Relaxed surfaces of ScPd5Ga2 (I4/mmm)

Miller indices refer to the conventional cell with roughly a = 4.1 Å, c = 14.8 Å. A slab's termination, or an adsorbate's site, needn't be the most stable one. Unless it was free, the lattice is the bulk crystal's, which may come from another functional.

A (114) slab (8 Ga, 20 Pd and 4 Sc atoms), relaxed in RPBE:
32
Lattice="5.8294 0 0 2.9147 9.4968 0 0 0 22.0348" pbc="T T F"
Ga 5.832 9.011 7.327
Ga 2.915 9.048 7.437
Pd 1.479 1.697 7.509
Pd 4.353 1.698 7.51
Pd 2.915 4.196 7.67
Sc 5.831 4.154 7.715
Pd 4.369 6.825 7.705
Pd 7.292 6.824 7.704
Sc 2.915 2.395 9.813
Pd 5.83 2.386 9.849
Ga 2.915 7.121 9.813
Ga 5.83 7.215 9.821
Pd 4.356 9.366 9.79
Pd 7.303 9.366 9.791
Pd 4.387 4.942 10.025
Pd 7.272 4.942 10.026
Pd 4.387 7.446 12.009
Pd 7.272 7.446 12.01
Pd 2.914 0.505 12.186
Sc 5.829 0.496 12.222
Pd 1.473 3.022 12.244
Pd 4.356 3.022 12.244
Ga 5.829 5.173 12.213
Ga 2.915 5.267 12.222
Pd 4.367 5.564 14.33
Pd 7.29 5.562 14.33
Sc 5.828 8.234 14.32
Pd 2.914 8.192 14.365
Pd 1.435 1.194 14.525
Pd 4.392 1.193 14.525
Ga 2.915 3.34 14.598
Ga 5.827 3.377 14.708

A (114) slab with H added as an adsorbate (8 Ga, 1 H, 20 Pd and 4 Sc atoms), relaxed in RPBE with the first 16 atoms held:
33
Lattice="5.8294 0 0 2.9147 9.4968 0 0 0 22.0348" pbc="T T F"
Ga 5.832 9.011 6.077
Ga 2.915 9.048 6.187
Pd 1.479 1.697 6.259
Pd 4.353 1.698 6.26
Pd 2.915 4.196 6.42
Sc 5.831 4.154 6.465
Pd 4.369 6.825 6.455
Pd 7.292 6.824 6.454
Pd 4.356 9.366 8.54
Pd 7.303 9.366 8.541
Sc 2.915 2.395 8.563
Pd 5.83 2.386 8.599
Ga 2.915 7.121 8.563
Ga 5.83 7.215 8.571
Pd 4.387 4.942 8.775
Pd 7.272 4.942 8.776
Pd 4.386 7.455 10.762
Pd 7.277 7.453 10.759
Pd 2.915 0.508 10.942
Ga 5.831 5.183 10.948
Sc 5.831 0.492 10.953
Pd 1.469 3.013 11.007
Pd 4.362 3.015 11.01
Ga 2.914 5.259 10.964
Pd 4.358 5.601 13.06
Pd 7.3 5.601 13.062
Pd 2.915 8.196 13.138
Sc 5.832 8.238 13.05
Pd 1.424 1.21 13.308
Pd 4.408 1.212 13.308
Ga 2.914 3.355 13.362
Ga 5.832 3.448 13.372
H 5.833 0.211 14.117

A (114) slab with H added as an adsorbate (8 Ga, 1 H, 20 Pd and 4 Sc atoms), relaxed in RPBE with the first 16 atoms held:
33
Lattice="5.8294 0 0 2.9147 9.4968 0 0 0 22.0348" pbc="T T F"
Ga 5.832 9.011 6.077
Ga 2.915 9.048 6.187
Pd 1.479 1.697 6.259
Pd 4.353 1.698 6.26
Pd 2.915 4.196 6.42
Sc 5.831 4.154 6.465
Pd 4.369 6.825 6.455
Pd 7.292 6.824 6.454
Pd 4.356 9.366 8.54
Pd 7.303 9.366 8.541
Sc 2.915 2.395 8.563
Pd 5.83 2.386 8.599
Ga 2.915 7.121 8.563
Ga 5.83 7.215 8.571
Pd 4.387 4.942 8.775
Pd 7.272 4.942 8.776
Pd 4.39 7.452 10.755
Pd 7.283 7.465 10.775
Pd 2.914 0.509 10.93
Sc 5.826 0.498 10.954
Pd 1.458 3.014 11.017
Pd 4.351 3.021 10.99
Ga 5.829 5.186 10.954
Ga 2.91 5.265 10.968
Pd 4.365 5.593 13.065
Pd 7.297 5.64 13.065
Pd 2.906 8.213 13.122
Sc 5.82 8.264 13.072
Pd 1.422 1.229 13.283
Pd 4.385 1.251 13.264
Ga 2.902 3.382 13.351
Ga 5.844 3.454 13.409
H 3.936 9.222 14.183

A (113) slab (18 Ga, 45 Pd and 9 Sc atoms), relaxed in r2SCAN:
72
Lattice="5.7216 0 0 2.8608 17.0389 0 0 0 25.9595" pbc="T T F"
Ga 5.722 3.175 7.553
Pd 1.412 1.078 7.941
Pd 4.309 1.078 7.941
Pd 2.861 15.602 8.135
Sc 5.722 15.574 8.158
Pd 4.275 13.19 8.334
Pd 7.169 13.19 8.334
Ga 2.861 11.057 8.435
Ga 5.722 11.096 8.503
Pd 4.298 8.995 9.085
Pd 7.145 8.995 9.085
Pd 5.722 6.465 9.336
Pd 1.424 4.012 9.449
Pd 4.297 4.012 9.449
Sc 2.861 6.4 9.37
Ga 2.861 1.955 9.78
Ga 5.722 1.727 9.93
Pd 4.31 16.655 10.333
Pd 7.133 16.655 10.333
Sc 2.861 14.179 10.496
Pd 5.722 14.185 10.529
Pd 4.309 11.714 10.748
Pd 7.134 11.714 10.748
Ga 5.722 9.536 11.099
Ga 2.861 9.644 11.093
Pd 1.444 7.436 11.553
Pd 4.277 7.436 11.553
Pd 2.861 4.948 11.75
Sc 5.722 4.96 11.665
Pd 1.445 2.471 11.935
Pd 4.277 2.471 11.935
Ga 2.861 0.28 12.325
Ga 5.722 0.35 12.382
Pd 4.29 15.204 12.791
Pd 7.153 15.204 12.791
Pd 2.861 12.716 12.98
Sc 5.722 12.716 12.98
Pd 4.29 10.228 13.169
Pd 7.153 10.228 13.169
Ga 2.861 8.043 13.577
Ga 5.722 8.113 13.635
Pd 1.416 5.922 14.025
Pd 4.305 5.922 14.025
Pd 5.722 3.445 14.21
Sc 2.861 3.433 14.295
Pd 1.417 0.957 14.407
Pd 4.305 0.957 14.407
Ga 2.861 15.788 14.866
Ga 5.722 15.896 14.86
Pd 4.309 13.718 15.211
Pd 7.134 13.718 15.211
Pd 5.722 11.247 15.431
Sc 2.861 11.253 15.464
Pd 4.31 8.777 15.627
Pd 7.133 8.777 15.627
Ga 2.861 6.666 16.029
Ga 5.722 6.438 16.179
Pd 1.436 4.381 16.511
Pd 4.285 4.381 16.511
Pd 2.861 1.928 16.624
Sc 5.722 1.993 16.589
Pd 4.298 16.437 16.874
Pd 7.145 16.437 16.874
Ga 5.722 14.336 17.457
Ga 2.861 14.375 17.525
Pd 4.275 12.242 17.626
Pd 7.169 12.242 17.626
Pd 2.861 9.83 17.824
Sc 5.722 9.858 17.802
Pd 1.448 7.315 18.018
Pd 4.273 7.315 18.018
Ga 2.861 5.218 18.407

A (113) slab (18 Ga, 45 Pd and 9 Sc atoms), relaxed in r2SCAN with the first 28 atoms held:
72
Lattice="5.7216 0 0 2.8608 17.0389 0 0 0 25.8078" pbc="T T F"
Pd 4.291 8.832 10.944
Pd 7.152 8.832 10.944
Sc 2.861 6.358 11.157
Pd 5.722 6.358 11.157
Pd 1.43 3.884 11.37
Pd 4.291 3.884 11.37
Ga 5.722 1.685 11.744
Ga 2.861 1.791 11.806
Pd 4.291 16.631 12.179
Pd 7.152 16.631 12.179
Sc 2.861 14.157 12.393
Pd 5.722 14.157 12.393
Pd 4.291 11.683 12.606
Pd 7.152 11.683 12.606
Ga 5.722 9.484 12.98
Ga 2.861 9.59 13.041
Pd 1.43 7.391 13.415
Pd 4.291 7.391 13.415
Pd 2.861 4.917 13.628
Sc 5.722 4.917 13.628
Pd 1.43 2.443 13.842
Pd 4.291 2.443 13.842
Ga 2.861 0.244 14.215
Ga 5.722 0.35 14.277
Pd 4.291 15.19 14.651
Pd 7.152 15.19 14.651
Pd 2.861 12.716 14.864
Sc 5.722 12.716 14.864
Sc 2.861 16.921 7.691
Pd 5.722 16.942 7.681
Pd 4.3 14.576 7.784
Pd 7.143 14.576 7.784
Ga 5.722 12.448 7.862
Ga 2.861 12.488 7.943
Pd 4.287 10.398 8.511
Pd 7.156 10.398 8.511
Pd 2.861 7.846 8.758
Sc 5.722 7.81 8.763
Ga 2.861 3.279 8.952
Pd 1.469 5.432 8.959
Pd 4.253 5.432 8.959
Ga 5.722 3.404 9.226
Pd 1.422 1.273 9.629
Pd 4.3 1.273 9.629
Sc 5.722 15.627 9.938
Pd 2.861 15.66 9.956
Pd 4.274 13.136 10.187
Pd 7.169 13.136 10.187
Ga 2.861 10.96 10.527
Ga 5.722 11.054 10.524
Pd 4.283 10.213 15.061
Pd 7.16 10.213 15.061
Ga 2.861 7.998 15.493
Ga 5.722 8.095 15.493
Pd 1.412 5.91 15.828
Pd 4.309 5.91 15.828
Sc 2.861 3.441 16.068
Pd 5.722 3.381 16.118
Pd 1.427 0.838 16.289
Pd 4.294 0.838 16.289
Ga 2.861 15.765 16.852
Ga 5.722 15.828 16.923
Pd 4.316 13.68 17.051
Pd 7.127 13.68 17.051
Sc 2.861 11.284 17.233
Pd 5.722 11.259 17.237
Pd 4.291 8.704 17.499
Pd 7.153 8.704 17.499
Ga 2.861 6.644 18.143
Ga 5.722 6.648 18.079
Pd 1.433 4.58 18.208
Pd 4.288 4.58 18.208

A (215) slab (28 Ga, 70 Pd and 14 Sc atoms), relaxed in r2SCAN:
112
Lattice="9.7513 0 0 -1.3584 16.0288 0 0 0 25.6903" pbc="T T F"
Ga 2.972 14.812 7.836
Sc 8.334 15.862 7.76
Ga 8.511 6.833 7.869
Pd 1.209 7.368 7.9
Pd 5.469 15.397 7.907
Pd 6.127 5.967 8.107
Pd 0.56 14.029 8.069
Pd 7.525 13.446 8.298
Ga 7.722 4.072 8.372
Pd 3.255 5.325 8.379
Ga 2.199 12.084 8.389
Pd 0.405 4.795 8.581
Pd 4.656 12.829 8.568
Pd 5.229 3.427 8.775
Pd -0.318 11.464 8.765
Ga 6.837 1.539 9.108
Sc 2.517 2.824 9.092
Ga 1.331 9.552 9.091
Sc 6.725 10.772 9.085
Pd 9.354 2.186 9.256
Pd 3.811 10.231 9.297
Pd 4.422 0.757 9.415
Pd 8.648 8.802 9.428
Pd 1.645 0.229 9.724
Pd 5.874 8.231 9.756
Pd 3.072 7.605 10.032
Pd 7.224 15.633 10.12
Ga 0.583 6.852 10.161
Ga 4.739 14.859 10.175
Pd 7.798 6.17 10.298
Pd 2.232 14.188 10.306
Sc 4.996 5.525 10.547
Sc -0.549 13.56 10.528
Pd 6.399 12.967 10.838
Ga 9.385 4.232 10.915
Pd 2.184 4.948 10.896
Ga 3.827 12.25 10.886
Pd 6.973 3.475 11.02
Pd 1.405 11.498 11.012
Pd 4.167 2.898 11.323
Pd 8.364 10.933 11.311
Pd 1.372 2.331 11.613
Ga 3.1 9.58 11.621
Pd 5.57 10.357 11.597
Pd 6.144 0.874 11.739
Ga 8.651 1.596 11.663
Pd 0.584 8.909 11.745
Sc 7.534 8.319 12.028
Sc 3.359 0.295 12.07
Ga 2.232 7.032 12.44
Pd 4.745 7.719 12.377
Pd -0.802 15.755 12.405
Pd -0.247 6.263 12.528
Ga 6.4 15.029 12.509
Pd 3.942 14.255 12.558
Pd 6.714 5.675 12.845
Pd 1.159 13.689 12.845
Pd 8.128 13.124 13.132
Pd 3.924 5.087 13.162
Ga 5.67 12.349 13.181
Pd 8.684 3.631 13.313
Ga 1.445 4.318 13.25
Pd 3.12 11.623 13.286
Sc 0.318 11.055 13.621
Sc 5.894 3.03 13.662
Pd 3.093 2.441 13.946
Ga 4.778 9.754 14.028
Pd 7.285 10.475 13.952
Pd 7.858 0.993 14.093
Ga 0.578 1.77 14.07
Pd 2.305 9.019 14.077
Pd 5.065 0.416 14.379
Pd -0.489 8.452 14.367
Pd 6.455 7.875 14.671
Pd 0.914 15.881 14.679
Pd 1.494 6.401 14.794
Ga 4.044 7.118 14.775
Ga 8.244 15.129 14.804
Pd 5.672 14.412 14.852
Sc 8.432 5.825 15.144
Sc 2.868 13.819 15.163
Pd 5.63 5.18 15.392
Pd 0.087 13.19 15.384
Ga 3.094 4.497 15.529
Ga 7.331 12.52 15.515
Pd 4.846 11.746 15.57
Pd 0.605 3.745 15.658
Pd 7.555 3.118 15.934
Pd 2.032 11.121 15.966
Pd 4.781 2.548 16.262
Pd -0.745 10.592 16.275
Pd 9.618 1.119 16.393
Pd 4.075 9.164 16.434
Sc 6.703 0.577 16.606
Ga 2.347 1.798 16.6
Sc 1.16 8.526 16.598
Ga 6.592 9.811 16.583
Pd 8.2 7.922 16.916
Pd 2.637 15.914 16.925
Pd 3.272 6.555 17.109
Pd 7.414 14.55 17.122
Pd 0.422 6.025 17.311
Ga 5.707 7.278 17.318
Ga 0.12 15.295 17.301
Pd 4.545 13.933 17.392
Pd 7.302 5.382 17.583
Pd 1.759 13.349 17.621
Pd 2.469 3.982 17.79
Ga 4.918 4.516 17.821
Pd 6.602 11.982 17.783
Sc 3.736 11.516 17.93
Ga -0.653 12.566 17.854

A (217) slab (16 Ga, 40 Pd and 8 Sc atoms), relaxed in r2SCAN with the first 24 atoms held:
64
Lattice="9.0466 0 0 0.9047 9.7092 0 0 0 25.537" pbc="T T F"
Pd 6.333 0.822 10.879
Sc 7.237 3.54 10.927
Pd 8.142 6.259 10.974
Ga 9.047 8.736 11.229
Pd 9.047 1.412 11.565
Pd 0.905 4.13 11.612
Pd 1.809 6.849 11.66
Ga 2.714 9.233 11.995
Pd 2.714 2.002 12.25
Sc 3.619 4.72 12.298
Pd 4.523 7.439 12.346
Ga 4.523 0.207 12.601
Pd 5.428 2.592 12.936
Pd 6.333 5.31 12.984
Pd 7.237 8.029 13.032
Ga 7.237 0.704 13.367
Pd 8.142 3.182 13.622
Sc 9.047 5.9 13.67
Pd 0.905 8.619 13.717
Ga 0.905 1.387 13.972
Pd 1.809 3.772 14.308
Pd 2.714 6.491 14.355
Pd 3.619 9.209 14.403
Ga 3.619 1.884 14.738
Pd 2.83 7.476 7.629
Pd 2.87 0.5 7.685
Pd 3.656 3.162 7.695
Ga 4.458 5.579 7.795
Pd 5.492 7.999 8.215
Sc 5.403 1.163 8.308
Pd 6.326 3.878 8.347
Ga 7.276 6.216 8.322
Pd 8.076 1.756 8.915
Pd 8.167 8.634 8.873
Pd 8.987 4.416 8.981
Ga 0.884 6.771 9.012
Sc 1.793 2.347 9.53
Pd 1.783 9.326 9.53
Pd 2.664 5.045 9.585
Ga 3.597 7.491 9.913
Pd 3.626 0.18 10.248
Pd 4.507 2.943 10.269
Pd 5.394 5.666 10.327
Ga 6.368 8.027 10.592
Pd 4.527 4.356 14.969
Pd 5.455 0.111 15.054
Sc 5.415 7.071 15.052
Ga 6.329 2.603 15.365
Pd 7.276 4.969 15.582
Pd 8.148 0.691 15.843
Pd 8.2 7.697 15.802
Ga 9.146 3.074 16.3
Sc 1.838 8.237 16.349
Pd 1.837 1.3 16.406
Pd 0.934 5.564 16.377
Ga 2.697 3.812 16.866
Pd 3.632 6.199 16.977
Pd 4.558 8.867 17.032
Pd 4.494 1.954 17.087
Pd 6.285 6.76 17.6
Sc 7.102 9.459 17.563
Pd 7.137 2.709 17.711
Ga 5.273 4.394 17.696
Ga 8.129 5.142 17.966

A (1 1 12) slab (20 Ga, 50 Pd and 10 Sc atoms), relaxed in r2SCAN:
80
Lattice="5.7216 0 0 2.8608 18.676 0 0 0 29.4432" pbc="T T F"
Ga 5.722 1.893 7.975
Pd 1.514 3.72 8.489
Pd 4.206 3.718 8.49
Ga 5.722 17.613 8.799
Pd 1.454 0.808 9.561
Pd 4.269 0.809 9.562
Sc 5.72 5.519 9.775
Pd 2.861 5.647 9.848
Ga 2.861 15.005 10.001
Sc 2.861 2.929 10.741
Pd 4.3 16.859 10.661
Pd 7.143 16.858 10.662
Pd 5.721 2.929 10.787
Ga 5.722 12.418 10.986
Pd 1.438 7.732 11.066
Pd 4.284 7.734 11.065
Ga 5.722 9.713 11.728
Ga 2.86 9.745 11.785
Pd 4.292 14.214 11.805
Pd 7.15 14.214 11.806
Sc 5.721 0.23 11.877
Pd 2.86 0.269 11.95
Pd 1.418 5.024 12.159
Pd 4.303 5.025 12.159
Pd 4.257 11.556 12.83
Pd 7.185 11.556 12.83
Ga 2.861 6.997 13.017
Sc 5.721 16.284 12.999
Ga 5.721 7.067 13.066
Pd 2.861 16.313 13.059
Pd 1.429 2.376 13.197
Pd 4.292 2.375 13.196
Pd 1.441 8.978 13.987
Pd 4.28 8.978 13.988
Ga 5.722 4.329 14.148
Ga 2.861 4.374 14.241
Sc 2.861 13.667 14.161
Pd 5.721 13.659 14.178
Pd 4.287 18.41 14.355
Pd 7.156 18.41 14.356
Pd 1.427 6.337 15.087
Pd 4.295 6.337 15.088
Ga 2.861 1.698 15.203
Ga 5.721 1.743 15.295
Pd 2.861 11.088 15.265
Sc 5.722 11.081 15.282
Pd 4.303 15.77 15.456
Pd 7.141 15.77 15.456
Pd 1.429 3.697 16.247
Pd 4.293 3.696 16.247
Pd 5.722 8.435 16.384
Sc 2.861 8.463 16.444
Ga 2.861 17.68 16.378
Ga 5.721 17.75 16.426
Pd 4.325 13.192 16.613
Pd 7.119 13.192 16.613
Pd 1.418 1.047 17.284
Pd 4.303 1.047 17.285
Pd 2.861 5.802 17.493
Sc 5.722 5.842 17.566
Pd 4.29 10.534 17.638
Pd 7.154 10.533 17.637
Ga 2.86 15.035 17.715
Ga 5.722 15.002 17.658
Pd 4.299 17.014 18.378
Pd 7.144 17.015 18.377
Ga 2.861 12.329 18.457
Sc 2.861 3.143 18.702
Pd 5.722 3.143 18.656
Pd 1.439 7.889 18.782
Pd 4.282 7.889 18.782
Ga 5.722 9.743 19.443
Pd 2.861 0.425 19.596
Sc 5.723 0.552 19.668
Pd 1.453 5.263 19.881
Pd 4.268 5.263 19.882
Ga 2.86 7.135 20.644
Pd 1.516 2.354 20.953
Pd 4.207 2.352 20.954
Ga 5.721 4.179 21.468

A (217) slab (16 Ga, 40 Pd and 8 Sc atoms), relaxed in r2SCAN with the first 24 atoms held:
64
Lattice="9.0466 0 0 0.9047 9.7092 0 0 0 25.6169" pbc="T T F"
Pd 3.619 0.232 10.879
Pd 4.523 2.95 10.927
Pd 5.428 5.669 10.974
Ga 6.333 8.053 11.309
Pd 6.333 0.822 11.565
Sc 7.237 3.54 11.612
Pd 8.142 6.259 11.66
Ga 9.047 8.736 11.915
Pd 9.047 1.412 12.25
Pd 0.905 4.13 12.298
Pd 1.809 6.849 12.346
Ga 2.714 9.233 12.681
Pd 2.714 2.002 12.936
Sc 3.619 4.72 12.984
Pd 4.523 7.439 13.032
Ga 4.523 0.207 13.287
Pd 5.428 2.592 13.622
Pd 6.333 5.31 13.67
Pd 7.237 8.029 13.717
Ga 7.237 0.704 14.052
Pd 8.142 3.182 14.308
Sc 9.047 5.9 14.355
Pd 0.905 8.619 14.403
Ga 0.905 1.387 14.658
Pd 9.179 6.881 7.623
Pd 0.945 2.611 7.769
Ga 1.819 4.986 7.751
Sc 1.036 9.68 7.755
Pd 2.781 7.437 8.228
Pd 2.709 0.538 8.26
Pd 3.615 3.225 8.298
Ga 4.559 5.578 8.438
Sc 5.414 1.175 8.938
Pd 5.427 8.069 8.879
Pd 6.347 3.826 8.992
Ga 7.189 6.254 8.974
Pd 8.083 1.714 9.514
Pd 8.115 8.726 9.476
Pd 8.99 4.476 9.576
Ga 0.909 6.807 9.947
Sc 1.817 2.351 10.22
Pd 1.798 9.288 10.246
Pd 2.721 5.058 10.322
Ga 3.647 7.51 10.577
Pd 1.847 3.771 14.959
Pd 2.708 6.502 15.021
Pd 3.619 9.236 15.04
Ga 3.637 1.92 15.402
Pd 4.522 4.39 15.597
Pd 5.443 0.13 15.775
Sc 5.436 7.108 15.785
Ga 6.368 2.567 16.153
Pd 8.178 7.656 16.345
Pd 8.156 0.765 16.405
Pd 7.236 4.954 16.37
Ga 9.021 3.169 16.947
Pd 0.854 5.568 16.936
Sc 1.807 8.294 16.988
Pd 1.788 1.405 17.071
Ga 2.594 3.832 17.583
Pd 3.525 6.197 17.614
Pd 4.346 8.877 17.62
Pd 4.463 2.172 17.721
Ga 5.39 4.638 18.018

A (215) slab (14 Ga, 35 Pd and 7 Sc atoms), relaxed in r2SCAN with the first 22 atoms held:
56
Lattice="9.0466 0 0 -4.5233 8.6387 0 0 0 25.3983" pbc="T T F"
Pd -0.905 8.331 10.825
Pd 2.714 4.571 11.012
Ga 0.905 6.399 10.95
Pd 4.523 2.368 11.304
Pd 6.333 0.166 11.596
Ga 3.619 6.977 11.657
Pd 5.428 5.045 11.782
Sc 7.237 2.842 12.074
Pd 0 0.639 12.366
Ga -2.714 7.346 12.492
Pd -0.905 5.519 12.553
Pd 0.905 3.316 12.845
Pd 2.714 1.113 13.137
Ga 0 7.924 13.198
Pd 1.809 5.992 13.324
Sc 3.619 3.79 13.616
Pd 5.428 1.587 13.908
Ga 2.714 8.293 14.033
Pd 4.523 6.466 14.095
Pd 6.333 4.263 14.387
Ga 0.905 0.233 14.74
Pd -0.905 2.06 14.679
Sc 0.151 0.034 7.75
Ga -0.948 4.407 7.855
Pd -2.622 6.348 7.914
Pd 0.875 2.65 8.061
Pd 2.673 0.443 8.283
Ga 1.838 5.01 8.385
Pd 0.054 6.828 8.585
Pd 3.551 3.05 8.751
Sc 5.396 0.964 9.069
Ga 4.486 5.361 9.136
Pd 2.75 7.311 9.251
Pd 6.299 3.597 9.425
Pd 8.067 1.385 9.709
Pd -3.637 7.808 10.102
Ga -1.803 5.968 10.175
Pd -0.036 4.07 10.303
Sc 1.813 1.892 10.516
Pd -1.816 6.968 14.827
Sc -0.006 4.753 15.157
Pd 1.857 2.564 15.383
Ga 3.648 0.651 15.517
Pd 0.938 7.439 15.636
Pd 2.782 5.23 15.933
Pd 4.566 3.036 16.246
Pd 3.613 8.016 16.356
Ga 6.357 1.221 16.576
Sc 5.465 5.673 16.6
Pd -1.773 3.547 16.923
Pd -2.765 8.482 17.094
Ga -0.022 1.664 17.281
Pd -0.993 6.182 17.321
Pd 0.903 3.948 17.586
Pd 4.386 0.315 17.79
Ga 2.774 2.237 17.827
